Relaxed point defects in Hf3CN2 (Immm)

Each is one defect in a periodic cell, named by the atoms that it adds and removes. Nearby atoms may have rearranged, and its site needn't be the most stable one. Unless it was free, the lattice is the bulk crystal's, which may come from another functional.

One interstitial He atom (C9HeHf27N18), relaxed in r2SCAN with the lattice free:
55
Lattice="-4.8601 -6.8455 4.8652 -4.8601 6.8496 4.8709 -4.8601 6.8455 -4.8652" pbc="T T T"
He -6.479 8.091 -1.767
Hf -8.105 2.283 -1.596
Hf -4.853 2.283 -1.596
N -8.085 4.565 -1.621
N -4.873 4.565 -1.621
Hf -8.108 11.404 -1.581
C -9.71 2.275 -0.008
C -6.479 2.283 -0.003
C -3.248 2.275 -0.008
Hf -6.479 4.56 0.006
C -6.479 6.83 0.018
C -9.719 6.85 0.009
C -9.717 11.411 0.004
N -1.619 -0.059 1.54
N -8.105 0.006 1.61
N -4.853 0.006 1.61
Hf -8.097 2.285 1.585
Hf -4.861 2.285 1.585
N -11.339 4.559 1.624
N -8.105 4.559 1.612
N -4.852 4.559 1.612
Hf -8.103 6.833 1.595
Hf -4.855 6.833 1.595
N -8.103 9.119 1.611
N -6.479 -2.283 3.239
N -6.479 2.276 3.246
N -6.479 6.852 3.245
Hf -6.479 -4.556 3.264
Hf -9.637 -0.058 3.293
Hf -3.321 -0.058 3.293
Hf -6.479 -0.011 3.275
N -9.628 2.319 3.266
N -3.33 2.319 3.266
Hf -9.709 4.558 3.285
Hf -6.479 4.564 3.272
N -12.955 6.846 3.251
N -9.723 6.846 3.251
Hf -8.09 -2.284 4.857
Hf -4.868 -2.284 4.857
C -8.099 0.005 4.874
Hf -8.085 2.286 4.868
Hf -4.872 2.286 4.868
C -11.339 4.565 4.857
C -8.1 4.565 4.869
Hf -11.339 6.844 4.869
Hf -8.093 6.845 4.859
Hf -4.865 6.845 4.859
Hf -11.339 2.322 4.963
Hf -6.479 -4.499 6.344
Hf -6.479 4.566 6.439
Hf -6.479 -0.013 6.45
N -9.715 2.274 6.476
N -6.479 2.28 6.489
Hf -12.958 4.57 6.46
Hf -9.72 4.57 6.46
